Relaxed point defects in BaSrBiInS5 (Cmc21)

Each is one defect in a periodic cell, named by the atoms that it adds and removes. Nearby atoms may have rearranged, and its site needn't be the most stable one. Unless it was free, the lattice is the bulk crystal's, which may come from another functional.

One interstitial Bi atom (Ba6Bi7In6S30Sr6, charge +3), loosely relaxed in r2SCAN+rVV10:
55
Lattice="-6.1407 -9.0584 0 6.1407 -9.0584 0 0 0 12.6518" pbc="T T T"
S 2.041 -3.894 0.104
S -0.005 -12.907 0.219
S -2.05 -3.852 0.223
S -2.084 -9.919 1.558
S 0.029 -0.857 1.559
S 2.042 -10.1 1.736
Bi -2.079 -12.921 1.935
Bi 0.017 -3.865 1.939
Bi 2.037 -13.025 2.13
S -4.096 -6.642 2.441
S -0.052 -6.441 2.368
S 4.129 -6.439 2.379
In -4.098 -9.306 2.88
In -0.194 -10.27 3.073
In 4.276 -10.267 3.07
Sr 2.036 -7.957 3.605
S -0.033 -12.541 4.055
S -4.086 -12.034 4.06
S -2.019 -3.481 4.056
Sr -0.041 -15.699 4.82
Sr -2.01 -6.64 4.815
Bi 2.063 -5.253 5.024
S -0.103 -8.968 5.133
S 4.185 -8.965 5.132
S -4.098 -8.788 5.225
Ba 2.043 -11.066 6.396
Ba -2.075 -10.969 6.465
Ba 0.021 -1.919 6.454
S -2.102 -14.151 6.616
S 2.047 -14.197 6.561
S 0.064 -5.106 6.607
S -0.006 -17.197 7.977
S -2.04 -8.139 7.978
S 2.048 -8.128 7.971
Bi 0.102 -14.133 8.498
Bi -2.129 -5.076 8.483
Bi 2.048 -5.121 8.678
S 0.037 -11.566 8.826
S 4.055 -11.567 8.823
S -4.102 -11.568 8.857
In -4.093 -8.154 9.36
In 0.007 -8.125 9.378
In 4.088 -8.122 9.379
S 2.053 -14.707 10.311
S -1.993 -14.751 10.375
S -0.052 -5.698 10.374
Sr -2.04 -11.355 11.077
Sr 2.046 -11.356 11.119
Sr -0.016 -2.294 11.083
S -4.102 -9.18 11.531
S 0.005 -9.209 11.532
S 4.078 -9.206 11.533
Ba 2.043 -7.027 12.545
Ba -0.023 -16.089 12.647
Ba -2.036 -7.043 12.642

One interstitial Bi atom (Ba6Bi7In6S30Sr6, charge +2, atomic moments summing to 0.7 μB), loosely relaxed in r2SCAN+rVV10:
55
Lattice="-6.1407 -9.0584 0 6.1407 -9.0584 0 0 0 12.6518" pbc="T T T"
S 2.043 -3.9 0.113
S -0.006 -12.904 0.193
S -2.051 -3.847 0.191
S -2.072 -9.919 1.558
S 0.019 -0.853 1.557
S 2.043 -9.995 1.754
Bi -2.083 -12.948 1.953
Bi 0.02 -3.889 1.953
Bi 2.039 -13.016 2.082
S -0.087 -6.468 2.326
S 4.174 -6.471 2.326
S -4.096 -6.627 2.416
In -4.096 -9.36 2.887
In -0.164 -10.225 3.065
In 4.249 -10.221 3.063
Sr 2.041 -7.801 3.705
S -4.098 -12.047 3.937
S -0.011 -12.516 4.023
S -2.038 -3.454 4.023
Sr -0.016 -15.705 4.79
Sr -2.038 -6.644 4.786
S -0.11 -8.962 5.147
S 4.193 -8.962 5.149
S -4.097 -8.794 5.222
Bi 2.046 -5.102 5.323
Ba 2.042 -11.095 6.382
Ba -2.072 -10.997 6.45
Ba 0.018 -1.943 6.444
S -1.808 -14.155 6.619
S 2.049 -14.222 6.604
S -0.236 -5.108 6.618
S 2.049 -8.144 7.926
S 0.007 -17.214 7.997
S -2.053 -8.157 7.999
Bi 0.1 -14.155 8.525
Bi -2.139 -5.1 8.527
Bi 2.051 -5.112 8.611
S 0.034 -11.559 8.819
S 4.053 -11.562 8.817
S -4.099 -11.575 8.856
In -4.094 -8.135 9.406
In 0.021 -8.128 9.356
In 4.075 -8.131 9.357
S -2.087 -14.765 10.358
S 2.052 -14.764 10.417
S 0.047 -5.706 10.36
Sr -2.035 -11.374 11.075
Sr 2.045 -11.367 11.105
Sr -0.019 -2.314 11.077
S -4.1 -9.228 11.548
S 0.007 -9.213 11.512
S 4.079 -9.213 11.514
Ba -0.014 -16.096 12.617
Ba -2.038 -7.044 12.617
Ba 2.044 -7.046 12.568

One interstitial In atom (Ba6Bi6In7S30Sr6, charge +3), loosely relaxed in r2SCAN+rVV10:
55
Lattice="-6.1407 -9.0584 0 6.1407 -9.0584 0 0 0 12.6518" pbc="T T T"
Ba -0.03 -16.152 0.019
Ba 2.059 -7.099 0.029
S -2.067 -3.908 0.173
Bi -2.056 -12.654 1.431
S -2.049 -9.867 1.576
S -0.008 -0.875 1.644
S 2.031 -9.951 1.656
Bi 2.085 -13.034 2.011
Bi -0.046 -3.974 2.012
S -4.107 -6.571 2.425
S 0.001 -6.555 2.431
S 4.076 -6.33 2.599
In 4.087 -10.051 3.041
In -0.025 -9.904 3.03
In -4.089 -9.845 3.009
S -2.051 -3.429 3.9
S 0.017 -12.327 4.038
S 1.989 -3.232 4.022
In -2.087 -13.565 4.261
Sr -2.054 -6.64 4.727
Sr 0.133 -16.008 4.891
Sr 1.891 -6.977 4.905
S 4.091 -8.956 5.177
S -3.992 -8.918 5.218
S -0.124 -8.933 5.219
Ba 2.053 -11.101 6.355
Ba -0.021 -2.039 6.352
S -2.063 -14.418 6.494
S 2.066 -14.255 6.506
Ba -2.062 -10.958 6.543
S -0.021 -5.198 6.506
S 0.007 -17.294 7.96
S -2.053 -8.212 8.038
S 2.03 -8.237 7.963
Bi -2.048 -5.153 8.361
Bi 0.11 -14.226 8.474
Bi 1.927 -5.17 8.48
S -4.181 -11.629 8.741
S 0.064 -11.626 8.737
S 4.087 -11.627 8.74
In -4.123 -8.139 9.401
In 0.016 -8.138 9.401
In 4.09 -8.106 9.358
S -2.047 -14.794 10.297
S 1.997 -14.785 10.35
S 0.034 -5.729 10.358
Sr -2.057 -11.329 10.791
Sr 2.071 -11.366 11.007
Sr -0.04 -2.307 11.013
S -4.114 -9.254 11.532
S 0 -9.257 11.53
S 4.083 -9.234 11.502
S -0.012 -12.944 12.595
Ba -2.053 -7.067 12.622
S 2.042 -3.889 12.59

One interstitial In atom (Ba6Bi6In7S30Sr6, charge +1), loosely relaxed in r2SCAN+rVV10:
55
Lattice="-6.1407 -9.0584 0 6.1407 -9.0584 0 0 0 12.6518" pbc="T T T"
Ba -2.048 -6.991 0.04
Ba -0.018 -16.12 0.14
S 0.348 -13.005 0.081
Ba 2.064 -7.062 0.14
S 1.698 -3.948 0.083
S -2.052 -3.863 0.264
Bi -2.046 -11.925 0.569
S 2.057 -9.906 1.76
S -0.014 -0.848 1.758
S -2.051 -9.573 1.921
Bi 2.082 -12.99 2.096
Bi -0.043 -3.933 2.095
S -4.101 -6.52 2.507
S 0.005 -6.523 2.504
S 4.091 -6.602 2.633
In -2.052 -13.278 2.987
In -4.163 -9.966 3.197
In 0.061 -9.965 3.197
In 4.092 -10.036 3.183
S -0.013 -12.382 4.116
S -2.049 -3.351 4.127
S 2.051 -3.32 4.114
Sr -2.049 -6.693 4.745
Sr 0.024 -15.866 4.873
Sr 2.017 -6.809 4.872
S -4.083 -8.888 5.339
S -0.011 -8.89 5.341
S 4.093 -8.916 5.319
Ba -2.048 -11.094 6.335
Ba 2.089 -11.122 6.365
Ba -0.043 -2.064 6.362
S -2.049 -14.274 6.511
S 2.05 -14.313 6.548
S 0.001 -5.256 6.548
S -0.036 -17.325 8.05
S 2.088 -8.265 8.055
S -2.043 -8.46 8.222
Bi 0.007 -14.255 8.409
Bi -2.043 -5.207 8.411
Bi 2.048 -5.193 8.411
S -4.229 -11.659 8.657
S 0.13 -11.661 8.658
S 4.094 -11.701 8.773
In -4.178 -8.06 9.474
In 0.087 -8.057 9.477
In 4.098 -8.058 9.501
Sr -2.049 -10.802 10.253
S 2.04 -14.788 10.372
S -2.043 -14.745 10.421
S 0.004 -5.729 10.378
Sr 2.083 -11.388 11.02
Sr -0.036 -2.329 11.024
S -4.141 -9.235 11.605
S 0.043 -9.237 11.605
S 4.091 -9.248 11.6

One interstitial In atom (Ba6Bi6In7S30Sr6, charge +2, atomic moments summing to 0.7 μB), loosely relaxed in r2SCAN+rVV10:
55
Lattice="-6.1407 -9.0584 0 6.1407 -9.0584 0 0 0 12.6518" pbc="T T T"
Ba 0.001 -16.145 0.045
S 0.239 -12.971 0.032
Ba 2.027 -7.089 0.045
S 1.786 -3.915 0.032
S -2.06 -3.916 0.166
Bi -2.057 -12.596 1.236
S -2.058 -9.867 1.665
S 2.041 -9.915 1.668
S -0.013 -0.858 1.666
Bi 2.106 -13.013 2.029
Bi -0.086 -3.956 2.028
S -4.086 -6.553 2.435
S -0.024 -6.554 2.436
S 4.083 -6.423 2.528
In -4.124 -9.968 3.074
In 0.008 -9.968 3.074
In 4.084 -10.048 3.077
In -2.058 -13.478 4.012
S -2.057 -3.368 4.014
S 0.129 -12.338 4.095
S 1.895 -3.279 4.094
Sr -2.057 -6.663 4.716
Sr 0.112 -15.98 4.828
Sr 1.915 -6.922 4.831
S -4.018 -8.919 5.235
S -0.094 -8.921 5.236
S 4.086 -8.914 5.203
S -2.054 -14.325 6.353
Ba 2.074 -11.082 6.372
Ba -0.047 -2.027 6.37
S 2.072 -14.266 6.509
Ba -2.059 -10.983 6.507
S -0.036 -5.211 6.51
S -0.014 -17.29 7.977
S -2.052 -8.238 8.033
S 2.049 -8.231 7.978
Bi 0.096 -14.234 8.423
Bi -2.053 -5.176 8.366
Bi 1.941 -5.179 8.425
S -4.181 -11.635 8.738
S 0.065 -11.632 8.737
S 4.086 -11.645 8.763
In -4.123 -8.155 9.398
In 0.017 -8.153 9.399
In 4.088 -8.067 9.393
S 1.979 -14.813 10.312
S -2.05 -14.741 10.323
S 0.053 -5.753 10.313
Sr -2.056 -11.377 10.771
Sr 2.087 -11.356 11.02
Sr -0.056 -2.297 11.022
S -4.092 -9.277 11.529
S -0.023 -9.279 11.529
S 4.083 -9.207 11.522
Ba -2.055 -7.07 12.644

S in place of one Ba atom (Ba5Bi6In6S31Sr6, charge +2), loosely relaxed in r2SCAN+rVV10:
54
Lattice="-6.1407 -9.0584 0 6.1407 -9.0584 0 0 0 12.6518" pbc="T T T"
Ba -2.217 -7.131 0.071
S -2.023 -3.962 0.199
S 2.039 -3.925 0.157
S -1.441 -15.594 1.406
S 0.033 -0.973 1.536
S 2.032 -9.975 1.58
S -2.039 -10.076 1.689
Bi 0.005 -3.982 1.993
Bi -2.193 -12.794 2.075
Bi 2.17 -13.077 2.196
S 0.078 -6.605 2.471
S -4.008 -6.537 2.606
In 4.131 -10.06 2.9
In -4.186 -9.976 3.046
In 0.077 -9.998 3.085
S -0.001 -12.419 3.977
S -2.088 -3.352 4.008
S 2.088 -3.386 3.995
Sr 0.105 -15.723 4.816
Sr -2.002 -6.734 4.826
S 4.128 -8.741 4.919
Sr 1.983 -6.719 4.891
S -4.074 -8.908 5.194
S 0.008 -8.906 5.235
Ba -2.041 -11.11 6.331
Ba 2.086 -11.015 6.339
Ba -0.028 -1.94 6.333
S -2.045 -14.279 6.534
S 2.039 -14.196 6.515
S 0.138 -5.13 6.568
S 0.012 -17.225 7.96
S -2.07 -8.219 7.978
S 2.106 -8.186 8.034
Bi 0.101 -14.176 8.334
Bi 2.004 -5.128 8.389
Bi -2.05 -5.159 8.472
S -4.168 -11.612 8.7
S 0.024 -11.594 8.711
S 4.123 -11.61 8.744
In 4.179 -8.28 9.426
In -0.019 -8.173 9.382
In -4.113 -8.094 9.437
S 2.112 -14.712 10.312
S -0.042 -5.785 10.354
S -1.908 -14.806 10.66
Sr -2.152 -11.341 10.9
Sr 2.101 -11.448 10.986
Sr -0.02 -2.322 11.109
S -4.135 -9.265 11.508
S -0.063 -9.34 11.506
S 4.049 -9.296 11.556
S -0.534 -14.985 12.346
S -0.116 -12.944 12.639
Ba 1.944 -7.176 12.605

S in place of one Ba atom (Ba5Bi6In6S31Sr6, charge -2), loosely relaxed in r2SCAN+rVV10:
54
Lattice="-6.1407 -9.0584 0 6.1407 -9.0584 0 0 0 12.6518" pbc="T T T"
Ba -2.321 -7.058 0.038
Ba 2.377 -7.053 0.049
S -0.009 -13.341 0.065
S -2.039 -3.889 0.186
S 2.046 -3.894 0.18
S -2.046 -9.857 1.645
S 2.056 -9.859 1.643
S 0 -0.837 1.591
Bi 0.006 -3.923 2.035
Bi -2.059 -12.991 2.111
Bi 2.055 -12.997 2.101
S 0.007 -6.538 2.359
S -4.027 -6.419 2.614
S 4.023 -6.41 2.643
In -4.128 -9.973 3.013
In 4.131 -9.981 3.017
In 0.004 -9.907 3.036
S 0.002 -12.303 3.99
S -2.054 -3.287 4.008
S 2.056 -3.27 4.014
Sr 0.005 -15.756 4.716
Sr -2.023 -6.669 4.748
Sr 2.022 -6.683 4.768
S -4.082 -8.868 5.171
S 0 -8.859 5.209
S 4.096 -8.874 5.174
Ba -2.043 -11.067 6.32
Ba 2.053 -11.07 6.318
S 0.002 -5.137 6.277
Ba 0.004 -2 6.315
S -1.956 -14.233 6.458
S 1.972 -14.234 6.457
S 0.012 -17.278 8.022
S -2.047 -8.282 8.014
S 2.066 -8.281 8.007
Bi -2.001 -5.205 8.296
Bi 2.018 -5.203 8.291
Bi 0.011 -14.252 8.367
S -4.102 -11.666 8.699
S 4.113 -11.669 8.698
S 0.004 -11.639 8.723
In 0.012 -8.167 9.427
In -4.103 -8.081 9.467
In 4.121 -8.079 9.46
S -2.258 -14.701 10.161
S 2.268 -14.703 10.172
S 0.007 -5.752 10.27
Sr -2.066 -11.509 10.976
Sr 2.076 -11.514 10.976
Sr 0.008 -2.382 11.037
S -4.051 -9.377 11.465
S 4.06 -9.382 11.452
S 0.009 -9.306 11.551
S -0.03 -15.373 12.433

S in place of one Ba atom (Ba5Bi6In6S31Sr6, charge -4), loosely relaxed in r2SCAN+rVV10:
54
Lattice="-6.1407 -9.0584 0 6.1407 -9.0584 0 0 0 12.6518" pbc="T T T"
Ba -2.234 -7.087 0.018
Ba 2.239 -7.088 0.022
S 0.005 -12.898 0.169
S -1.994 -3.904 0.247
S 1.996 -3.908 0.243
S 0.005 -0.876 1.627
S -2.025 -9.829 1.702
S 2.03 -9.832 1.705
Bi -1.997 -12.971 2.038
Bi 2 -12.973 2.041
Bi 0.002 -3.908 2.096
S 0.003 -6.553 2.354
S -4.103 -6.446 2.525
S 4.114 -6.443 2.524
In -4.105 -9.971 3.033
In 4.113 -9.97 3.032
In 0 -9.927 3.113
S 0.002 -12.326 4.03
S -2.13 -3.255 4.032
S 2.136 -3.258 4.029
Sr -2.069 -6.648 4.701
Sr 2.075 -6.648 4.695
Sr 0.004 -15.707 4.806
S -4.072 -8.85 5.174
S 4.083 -8.848 5.172
S 0.006 -8.832 5.267
S 0.01 -5.132 6.122
Ba 0.004 -1.987 6.263
Ba -2.039 -11.071 6.397
Ba 2.047 -11.07 6.398
S -1.987 -14.251 6.518
S 1.998 -14.252 6.52
S 0.007 -17.324 7.905
S -2.136 -8.264 8.156
S 2.149 -8.269 8.159
Bi -1.974 -5.183 8.22
Bi 1.991 -5.189 8.22
S -4.157 -11.633 8.642
S 4.164 -11.628 8.646
Bi 0.012 -14.406 8.725
S 0.004 -11.682 8.772
In 0.005 -8.126 9.427
In -4.3 -8.045 9.682
In 4.316 -8.039 9.682
S -3.63 -5.462 10.191
S 3.642 -5.469 10.197
S 0.004 -5.705 10.274
Sr -2.003 -11.555 10.966
Sr 2.014 -11.55 10.968
Sr 0.006 -2.39 11.038
S 0.012 -15.985 11.087
S 3.917 -9.531 11.546
S -3.907 -9.535 11.55
S 0.004 -9.237 11.568

S in place of one Ba atom (Ba5Bi6In6S31Sr6, charge +1, atomic moments summing to 0.6 μB), loosely relaxed in r2SCAN+rVV10:
54
Lattice="-6.1407 -9.0584 0 6.1407 -9.0584 0 0 0 12.6518" pbc="T T T"
Ba -2.189 -7.129 0.024
S -0.462 -15.13 0.187
S -0.091 -13.083 0.158
S -2.015 -3.952 0.169
S 2.077 -3.91 0.182
S 0.033 -0.94 1.511
S 2.046 -9.949 1.556
S -2.04 -10.039 1.695
S -1.479 -15.595 1.893
Bi 0.005 -3.968 1.985
Bi -2.193 -12.748 2.147
Bi 2.175 -13.044 2.172
S 0.102 -6.591 2.421
S -3.978 -6.509 2.574
In 4.137 -10.016 2.898
In -4.199 -9.931 3.035
In 0.09 -9.956 3.062
S 0.027 -12.374 3.986
S -2.061 -3.307 3.988
S 2.048 -3.341 4.016
Sr 0.1 -15.699 4.783
Sr -2.009 -6.708 4.809
S 4.112 -8.743 4.944
Sr 1.954 -6.698 4.901
S -4.087 -8.889 5.189
S -0.002 -8.897 5.219
Ba -2.047 -11.089 6.338
Ba 2.081 -11.044 6.333
Ba -0.038 -1.954 6.344
S -2.033 -14.257 6.446
S 2.062 -14.213 6.492
S -0.009 -5.13 6.468
S 0.003 -17.258 7.968
S -2.071 -8.24 7.985
S 2.069 -8.233 7.977
Bi 0.029 -14.227 8.353
Bi -2.064 -5.187 8.419
Bi 2.029 -5.174 8.363
S -4.148 -11.65 8.699
S 0.021 -11.624 8.711
S 4.111 -11.642 8.732
In -0.009 -8.197 9.377
In -4.125 -8.103 9.438
In 4.131 -8.117 9.416
S -2.145 -14.737 10.258
S 2.058 -14.744 10.314
S 0.025 -5.796 10.318
Sr -2.102 -11.458 10.896
Sr 2.109 -11.459 10.972
Sr -0.001 -2.324 11.062
S -4.058 -9.333 11.479
S -0.025 -9.347 11.513
S 4.072 -9.294 11.489
Ba 2.091 -7.125 12.572

S in place of one Ba atom (Ba5Bi6In6S31Sr6, charge -1, atomic moments summing to 0.6 μB), loosely relaxed in r2SCAN+rVV10:
54
Lattice="-6.1407 -9.0584 0 6.1407 -9.0584 0 0 0 12.6518" pbc="T T T"
Ba -2.259 -7.083 0.039
Ba 2.265 -7.08 0.035
S 0.004 -13.111 0.079
S -2.032 -3.908 0.168
S 2.036 -3.908 0.167
S -2.047 -9.904 1.637
S 2.055 -9.899 1.632
S 0.004 -0.86 1.583
Bi -0.001 -3.939 1.993
Bi -2.142 -13.001 2.152
Bi 2.144 -12.999 2.155
S 0.004 -6.546 2.373
S -4.015 -6.452 2.605
S 4.04 -6.461 2.585
In -4.127 -9.969 3.006
In 4.131 -9.961 3.006
In 0.006 -9.949 3.034
S 0.002 -12.348 3.981
S -2.069 -3.303 3.994
S 2.083 -3.318 3.993
Sr 0.007 -15.75 4.72
Sr -2.02 -6.705 4.761
Sr 2.026 -6.693 4.753
S -4.092 -8.894 5.169
S 0.009 -8.877 5.196
S 4.101 -8.883 5.169
Ba -2.038 -11.074 6.322
Ba 2.051 -11.074 6.321
S -0.011 -5.15 6.341
Ba -0.001 -2.003 6.329
S -2.009 -14.24 6.451
S 2.026 -14.243 6.458
S 0.009 -17.28 7.986
S -2.046 -8.273 7.998
S 2.061 -8.271 7.997
Bi 0.007 -14.244 8.329
Bi -2.009 -5.204 8.331
Bi 2.029 -5.2 8.327
S -4.112 -11.661 8.7
S 4.118 -11.667 8.705
S 0.006 -11.64 8.725
In 0.008 -8.176 9.416
In -4.107 -8.115 9.429
In 4.123 -8.1 9.425
S -2.172 -14.722 10.192
S 2.165 -14.737 10.207
S 0.01 -5.775 10.302
Sr -2.093 -11.465 10.959
Sr 2.101 -11.46 10.966
Sr 0.005 -2.356 11.04
S -4.073 -9.338 11.474
S 0.003 -9.314 11.544
S 4.079 -9.333 11.465
S 0.017 -15.129 12.514

S in place of one Ba atom (Ba5Bi6In6S31Sr6, charge -3, atomic moments summing to 0.7 μB), loosely relaxed in r2SCAN+rVV10:
54
Lattice="-6.1407 -9.0584 0 6.1407 -9.0584 0 0 0 12.6518" pbc="T T T"
Ba -2.21 -7.084 0.047
Ba 2.223 -7.086 0.053
S 0.005 -12.838 0.217
S -2.019 -3.892 0.226
S 2.02 -3.891 0.224
S 0.004 -0.867 1.631
S -2.044 -9.858 1.689
S 2.052 -9.86 1.692
Bi -2.004 -12.986 2.059
Bi 2.008 -12.987 2.061
Bi 0.002 -3.894 2.081
S 0.005 -6.534 2.387
S -4.092 -6.461 2.532
S 4.107 -6.459 2.53
In -4.115 -9.985 3.047
In 4.123 -9.987 3.049
In 0.003 -9.955 3.082
S 0.001 -12.34 4.043
S -2.08 -3.282 4.049
S 2.089 -3.281 4.043
Sr -2.06 -6.67 4.707
Sr 2.071 -6.673 4.7
Sr 0.005 -15.732 4.763
S -4.077 -8.866 5.189
S 4.092 -8.865 5.19
S 0.006 -8.848 5.233
S 0.018 -5.174 6.256
Ba 0.007 -2.011 6.301
Ba -2.038 -11.072 6.383
Ba 2.047 -11.071 6.383
S -1.987 -14.253 6.519
S 2 -14.255 6.523
S 0.007 -17.32 7.902
S -2.094 -8.271 8.083
S 2.116 -8.274 8.089
Bi -1.975 -5.205 8.255
Bi 1.995 -5.207 8.252
Bi 0.007 -14.323 8.567
S -4.125 -11.661 8.692
S 4.132 -11.661 8.691
S 0.002 -11.662 8.795
In 0.009 -8.123 9.42
In -4.239 -8.056 9.551
In 4.258 -8.062 9.563
S -3.678 -5.593 10.242
S 0.007 -5.714 10.279
S 3.687 -5.589 10.257
S -0.016 -15.698 11.027
Sr -2.025 -11.498 11.029
Sr 2.031 -11.505 11.027
Sr 0.003 -2.392 11.048
S -3.999 -9.42 11.51
S 3.991 -9.434 11.513
S 0.002 -9.238 11.557

S in place of one Sr atom (Ba6Bi6In6S31Sr5, charge +2), relaxed in r2SCAN+rVV10:
54
Lattice="-6.1407 -9.0584 0 6.1407 -9.0584 0 0 0 12.6518" pbc="T T T"
S -0.043 -12.966 0.187
S -2.055 -3.875 0.23
S 2.121 -3.937 0.263
S 0.039 -0.893 1.549
S 2.004 -9.876 1.579
S -2.041 -9.949 1.713
Bi 0.043 -3.934 2.043
Bi 1.985 -13.045 2.07
Bi -1.969 -12.72 2.121
S -4.11 -6.537 2.336
S 0.014 -6.507 2.428
S 4.187 -6.477 2.53
In 4.088 -10.128 2.835
In -4.159 -9.909 3.09
In 0.062 -9.922 3.116
S -0.656 -16.255 3.969
S 2.021 -3.309 3.986
S -2.09 -3.247 4.035
S 0.007 -12.295 4.051
Sr -2.179 -6.699 4.734
Sr 1.958 -6.524 4.774
S 4.255 -8.618 4.876
S -4.159 -8.84 5.218
S 0.047 -8.781 5.226
Ba -2.054 -11.008 6.346
Ba 2.042 -11.056 6.402
Ba 0.007 -1.968 6.352
S -2.144 -14.211 6.52
S 2.142 -14.189 6.537
S -0.052 -5.12 6.495
S 2.065 -8.203 7.945
S -0.008 -17.311 8.009
S -2.036 -8.175 7.955
Bi 0.007 -14.318 8.214
Bi -2.06 -5.11 8.377
Bi 2.044 -5.115 8.356
S 0.001 -11.742 8.719
S -4.114 -11.608 8.763
S 4.106 -11.576 8.775
In -4.07 -8.154 9.371
In 4.079 -8.162 9.385
In 0.007 -8.097 9.363
S -2.054 -14.773 10.222
S 1.98 -14.781 10.259
S 0.051 -5.745 10.389
Sr -2.039 -11.482 10.994
Sr 2.043 -11.475 11.057
Sr 0.007 -2.383 11.09
S -4.052 -9.276 11.505
S -0.003 -9.303 11.457
S 4.083 -9.261 11.532
Ba 0.03 -16.141 12.579
Ba -2.029 -7.065 12.634
Ba 2.031 -7.11 12.602

S in place of one Sr atom (Ba6Bi6In6S31Sr5, charge -2), loosely relaxed in r2SCAN+rVV10:
54
Lattice="-6.1407 -9.0584 0 6.1407 -9.0584 0 0 0 12.6518" pbc="T T T"
Ba 0.001 -16.073 0.055
S -2.061 -3.829 0.123
S 2.069 -3.833 0.133
S -0.008 -12.906 0.17
S 0.003 -0.876 1.469
S -2.016 -9.86 1.592
S 2.088 -9.812 1.679
Bi -0.005 -3.825 1.995
Bi -2.025 -12.959 2.065
Bi 2.061 -12.904 2.057
S 4.028 -6.471 2.323
S -4.009 -6.419 2.297
S 0.009 -6.423 2.361
In -4.121 -9.912 2.951
In 0.013 -9.906 3.063
In 4.219 -9.79 3.074
S -0.002 -12.267 4.003
S -1.998 -3.236 3.962
S 2.004 -3.212 3.982
Sr 2.059 -6.565 4.639
Sr -2.06 -6.413 4.584
S 0.22 -17.58 4.79
S -3.735 -8.762 5.089
S 3.719 -8.851 5.234
S -0.098 -8.725 5.17
Ba -2.032 -11.08 6.342
Ba 1.964 -11.075 6.339
Ba -0.046 -1.969 6.383
S -2.155 -14.205 6.496
S 2.129 -14.212 6.499
S 0.004 -5.158 6.52
S -2.051 -8.245 8.029
S 2.026 -8.233 8.014
S -0.004 -17.349 8.069
Bi -0.019 -14.312 8.212
Bi -2.095 -5.154 8.354
Bi 2.075 -5.139 8.361
S -0.028 -11.706 8.75
S -4.103 -11.594 8.764
S 4.057 -11.611 8.767
In -4.097 -8.126 9.427
In -0.006 -8.079 9.42
In 4.074 -8.13 9.415
S -1.992 -14.799 10.318
S 1.984 -14.791 10.318
S -0.006 -5.739 10.408
Sr 2.029 -11.454 11.039
Sr -2.044 -11.44 11.058
Sr -0.007 -2.336 11.061
S -4.078 -9.251 11.547
S 0.003 -9.29 11.506
S 4.06 -9.26 11.534
Ba -2.034 -7.017 12.62
Ba 2.04 -7.028 12.628

S in place of one Sr atom (Ba6Bi6In6S31Sr5, charge -4), loosely relaxed in r2SCAN+rVV10:
54
Lattice="-6.1407 -9.0584 0 6.1407 -9.0584 0 0 0 12.6518" pbc="T T T"
S -2.093 -3.814 0.119
S 2.077 -3.824 0.148
S -0.018 -12.924 0.189
S -2.095 -9.829 1.664
S 2.037 -9.809 1.708
S -0.011 -0.794 1.658
Bi 2.02 -12.985 2.043
Bi -0.041 -3.897 2.02
Bi -2.065 -13.01 2.081
S -3.963 -6.498 2.098
S 3.972 -6.504 2.269
S -0.071 -6.471 2.392
In -4.124 -10.01 3.081
In -0.05 -9.902 3.092
In 4.096 -9.916 3.095
S 1.959 -3.388 3.933
S -2.004 -3.305 3.928
S -0.005 -12.21 4.027
Sr 2.043 -6.715 4.623
S 0.393 -15.446 4.736
Sr -2.436 -6.718 4.664
S -0.099 -8.729 5.211
S -4.013 -9.126 5.291
S 4.005 -8.912 5.255
Ba -0.04 -2.083 6.328
S -2.467 -14.168 6.409
Ba -2.01 -11.1 6.432
Ba 2.013 -10.954 6.41
S 2.605 -13.94 6.581
S 0.013 -5.212 6.58
Bi 0.078 -14.823 7.012
S -2.095 -8.156 8.025
S 2.105 -8.187 8.04
S 0.005 -17.51 8.096
Bi 2.023 -5.205 8.447
Bi -1.931 -5.135 8.542
S -4.129 -11.627 8.802
S 4.162 -11.552 8.85
S 0.005 -11.248 8.771
In 0.001 -8.562 9.361
In -4.105 -8.023 9.455
In 4.123 -8.043 9.475
S -1.988 -14.795 10.363
S 2.011 -14.781 10.359
S 0.09 -5.967 10.438
Sr -2.024 -11.502 11.009
Sr 2.02 -11.494 10.996
Sr 0.011 -2.334 11.086
S -4.074 -9.276 11.527
S 4.065 -9.277 11.56
S 0.003 -9.336 11.674
Ba -2.008 -7.041 12.514
Ba -0.014 -16.082 12.64
Ba 2.04 -7.042 12.6

S in place of one Sr atom (Ba6Bi6In6S31Sr5, charge +1, atomic moments summing to 0.6 μB), loosely relaxed in r2SCAN+rVV10:
54
Lattice="-6.1407 -9.0584 0 6.1407 -9.0584 0 0 0 12.6518" pbc="T T T"
S -0.033 -12.948 0.202
S -2.059 -3.862 0.211
S 2.111 -3.924 0.236
S 0.037 -0.874 1.546
S 2.003 -9.871 1.574
S -2.048 -9.926 1.711
Bi 0.044 -3.928 2.037
Bi 2 -13.037 2.071
Bi -1.98 -12.704 2.116
S -4.084 -6.535 2.325
S 0.025 -6.508 2.415
S 4.167 -6.476 2.521
In 4.086 -10.131 2.835
In -4.165 -9.897 3.096
In 0.057 -9.918 3.108
S -0.67 -16.26 3.958
S 0.004 -12.285 4.046
S 2.023 -3.287 4.003
S -2.075 -3.23 4.061
Sr -2.174 -6.694 4.737
Sr 1.955 -6.505 4.779
S 4.243 -8.619 4.876
S -4.156 -8.839 5.228
S 0.05 -8.777 5.22
Ba -2.055 -11.019 6.339
Ba 2.028 -11.07 6.408
Ba 0.014 -1.995 6.358
S -2.146 -14.204 6.508
S 2.14 -14.184 6.516
S -0.048 -5.144 6.517
S -0.009 -17.336 8.001
S -2.042 -8.191 7.958
S 2.073 -8.216 7.953
Bi 0.007 -14.316 8.214
Bi -2.082 -5.124 8.374
Bi 2.067 -5.131 8.371
S -0.002 -11.718 8.716
S -4.106 -11.605 8.759
S 4.1 -11.579 8.767
In -4.083 -8.155 9.374
In 4.094 -8.162 9.393
In 0.005 -8.098 9.36
S -2.027 -14.801 10.278
S 1.979 -14.809 10.302
S 0.038 -5.763 10.402
Sr -2.033 -11.491 10.985
Sr 2.039 -11.482 11.046
Sr 0.007 -2.391 11.072
S -4.053 -9.286 11.506
S -0.006 -9.304 11.457
S 4.083 -9.275 11.534
Ba 0.029 -16.132 12.581
Ba 2.03 -7.098 12.584
Ba -2.028 -7.05 12.616
